Relaxed structures: Fm-3m Pt(111) on P6/mmm LaCu2(0001)

7 cells of Pt(111) on 3 of LaCu2(0001), with [12-3] along [1-100]; the film is strained by +0.8% and +0.8% in the plane and −0.9% along its normal. The learned potential PET-MAD placed the film on the substrate, for up to three pairs of terminations. DFT then relaxed up to 6 Å on each side of the interface, with the rest of the substrate held and the rest of the film rigid, and the same atoms of each slab alone.

The interface (18 Cu, 9 La and 42 Pt atoms), relaxed in r2SCAN+rVV10:
69
Lattice="0 7.4189 0 -6.425 -3.7095 0 0 0 38.4" pbc="T T F"
Cu -4.278 -2.464 7.641
Cu -6.42 -1.229 7.638
Cu -2.137 -1.229 7.638
Cu -6.42 1.245 7.641
Cu -2.136 1.245 7.641
Cu -4.278 2.481 7.638
La -6.419 -3.705 9.397
La -4.277 0.005 9.397
La -2.136 3.714 9.397
Cu -4.282 -2.47 11.32
Cu -2.143 -1.233 11.322
Cu -6.424 1.24 11.32
Cu -2.141 1.24 11.32
Cu -4.284 2.476 11.322
Cu -0.001 2.476 11.322
La -4.295 -0.007 13.204
La -2.146 3.712 13.198
La -0.003 7.414 13.197
Cu -2.147 1.224 15.041
Cu -4.295 4.935 15.048
Cu -4.287 2.46 15.054
Cu -0.015 2.476 15.067
Cu 0 4.938 15.08
Cu -2.152 6.17 15.05
La -4.224 -0.047 17.118
La -0.022 0.022 17.09
La -2.21 3.692 17.122
Pt -2.081 -0.503 19.313
Pt -3.957 4.834 19.314
Pt -0.289 1.692 19.38
Pt -3.028 2.107 19.391
Pt -5.727 2.678 19.51
Pt -1.13 4.322 19.541
Pt -4.874 0.043 19.673
Pt -1.786 1.092 21.726
Pt -5.446 -3.107 21.753
Pt -3.584 -1.046 21.789
Pt -4.516 1.646 21.847
Pt -2.72 3.751 21.752
Pt -0.853 5.901 21.799
Pt -6.41 -0.502 21.854
Pt -5.141 -1.545 24.043
Pt -0.554 0.06 24.027
Pt -3.298 0.565 24.041
Pt -1.499 2.686 24.039
Pt -4.23 3.243 24.033
Pt -2.383 5.337 24.031
Pt -6.064 1.109 24.065
Pt -2.085 -0.486 26.259
Pt -4.839 0.044 26.259
Pt -0.25 1.634 26.259
Pt -3.003 2.163 26.259
Pt -5.757 2.693 26.259
Pt -1.167 4.283 26.259
Pt -3.921 4.813 26.259
Pt -5.449 -3.134 28.487
Pt -3.613 -1.014 28.487
Pt -6.367 -0.485 28.487
Pt -1.777 1.105 28.487
Pt -4.531 1.635 28.487
Pt -2.695 3.755 28.487
Pt -0.859 5.875 28.487
Pt -5.14 -1.54 30.754
Pt -0.551 0.05 30.754
Pt -3.304 0.58 30.754
Pt -6.058 1.11 30.754
Pt -1.469 2.699 30.754
Pt -4.222 3.229 30.754
Pt -2.386 5.349 30.754

The slab of P6/mmm LaCu2(0001) alone (18 Cu and 9 La atoms), relaxed in r2SCAN+rVV10:
27
Lattice="0 7.4189 0 -6.425 -3.7095 0 0 0 22.4" pbc="T T F"
Cu -4.278 -2.464 6.618
Cu -6.42 -1.229 6.616
Cu -2.137 -1.229 6.616
Cu -6.42 1.245 6.618
Cu -2.136 1.245 6.618
Cu -4.278 2.481 6.616
La -6.419 -3.705 8.375
La -4.277 0.005 8.375
La -2.136 3.714 8.375
Cu -4.282 -2.47 10.297
Cu -2.143 -1.233 10.3
Cu -6.424 1.24 10.297
Cu -2.141 1.24 10.297
Cu -4.284 2.476 10.3
Cu -0.001 2.476 10.3
La -4.287 0 12.215
La -0.004 0 12.215
La -2.146 3.71 12.215
Cu -6.422 -1.24 14.168
Cu -2.141 1.235 14.168
Cu -4.28 2.469 14.168
Cu -4.283 4.944 14.168
Cu 0 4.944 14.168
Cu -2.138 6.179 14.168
La -4.279 -0.006 15.841
La -6.421 3.703 15.841
La -2.137 3.704 15.841

The strained slab of Fm-3m Pt(111) alone (42 Pt atoms), relaxed in r2SCAN+rVV10:
42
Lattice="0 7.4189 0 -6.425 -3.7095 0 0 0 25.6" pbc="T T F"
Pt -2.081 -0.481 7.193
Pt -4.835 0.049 7.193
Pt -0.246 1.639 7.193
Pt -2.999 2.169 7.193
Pt -5.753 2.699 7.193
Pt -1.163 4.289 7.193
Pt -3.917 4.819 7.193
Pt -5.448 -3.133 9.46
Pt -3.612 -1.013 9.46
Pt -6.366 -0.483 9.46
Pt -1.777 1.107 9.46
Pt -4.53 1.637 9.46
Pt -2.695 3.756 9.46
Pt -0.859 5.876 9.46
Pt -5.144 -1.544 11.687
Pt -0.555 0.046 11.687
Pt -3.308 0.576 11.687
Pt -6.062 1.106 11.687
Pt -1.473 2.696 11.687
Pt -4.226 3.226 11.687
Pt -2.391 5.346 11.687
Pt -2.083 -0.483 13.912
Pt -4.837 0.047 13.912
Pt -0.247 1.637 13.912
Pt -3.001 2.167 13.912
Pt -5.755 2.697 13.912
Pt -1.165 4.287 13.912
Pt -3.919 4.816 13.912
Pt -5.447 -3.131 16.14
Pt -3.611 -1.011 16.14
Pt -6.364 -0.481 16.14
Pt -1.775 1.109 16.14
Pt -4.529 1.639 16.14
Pt -2.693 3.758 16.14
Pt -0.857 5.878 16.14
Pt -5.138 -1.537 18.407
Pt -0.549 0.053 18.407
Pt -3.302 0.583 18.407
Pt -6.056 1.113 18.407
Pt -1.466 2.703 18.407
Pt -4.22 3.233 18.407
Pt -2.384 5.353 18.407

The interface (18 Cu, 9 La and 42 Pt atoms), relaxed in r2SCAN+rVV10:
69
Lattice="0 7.4189 0 -6.425 -3.7095 0 0 0 35.84" pbc="T T F"
La -4.281 -0.006 6.67
La -6.423 3.703 6.67
La -2.14 3.703 6.67
Cu -6.423 -1.24 8.305
Cu -6.421 1.233 8.303
Cu -2.138 1.233 8.303
Cu -4.281 2.469 8.305
Cu -4.279 4.942 8.303
Cu -2.139 6.179 8.305
La -4.29 -0.006 10.261
La -2.148 3.703 10.261
La -0.007 7.413 10.261
Cu -4.301 -2.468 12.135
Cu -2.16 1.227 12.149
Cu -4.295 2.478 12.136
Cu -0.028 2.47 12.142
Cu -0.009 4.944 12.142
Cu -2.154 -1.244 12.152
La -4.317 0.002 14.038
La -0.01 0.004 14.112
La -2.175 3.714 14.052
Cu -6.182 -1.213 15.905
Cu -2.321 -0.988 15.886
Cu -2.018 1.472 15.89
Cu -4.438 2.217 15.918
Cu -4.184 4.711 15.919
Cu -0.316 4.966 15.904
Pt -0.049 0.011 17.066
Pt -4.685 -1.541 18.026
Pt -2.834 0.512 17.998
Pt -5.529 1.09 18.027
Pt -1.02 2.657 18.009
Pt -3.73 3.242 18.034
Pt -1.876 5.291 18.01
Pt -6.198 -2.143 20.208
Pt -1.565 -0.496 20.199
Pt -5.307 2.696 20.21
Pt -4.351 0.018 20.286
Pt -2.539 2.136 20.273
Pt -0.674 4.235 20.274
Pt -3.42 4.805 20.284
Pt -3.127 -1.04 22.501
Pt -5.888 -0.523 22.5
Pt -1.293 1.071 22.469
Pt -4.06 1.609 22.501
Pt -2.215 3.723 22.503
Pt -4.977 4.251 22.474
Pt -0.383 5.854 22.47
Pt -4.663 -1.579 24.711
Pt -0.074 0.01 24.711
Pt -2.827 0.54 24.711
Pt -5.581 1.07 24.711
Pt -0.991 2.66 24.711
Pt -3.745 3.19 24.711
Pt -1.909 5.31 24.711
Pt -6.191 -2.108 26.938
Pt -1.601 -0.518 26.938
Pt -4.355 0.012 26.938
Pt -2.519 2.132 26.938
Pt -5.273 2.662 26.938
Pt -0.683 4.251 26.938
Pt -3.437 4.781 26.938
Pt -3.128 -1.044 29.205
Pt -5.882 -0.514 29.205
Pt -1.293 1.076 29.205
Pt -4.046 1.606 29.205
Pt -2.211 3.726 29.205
Pt -4.964 4.256 29.205
Pt -0.375 5.845 29.205
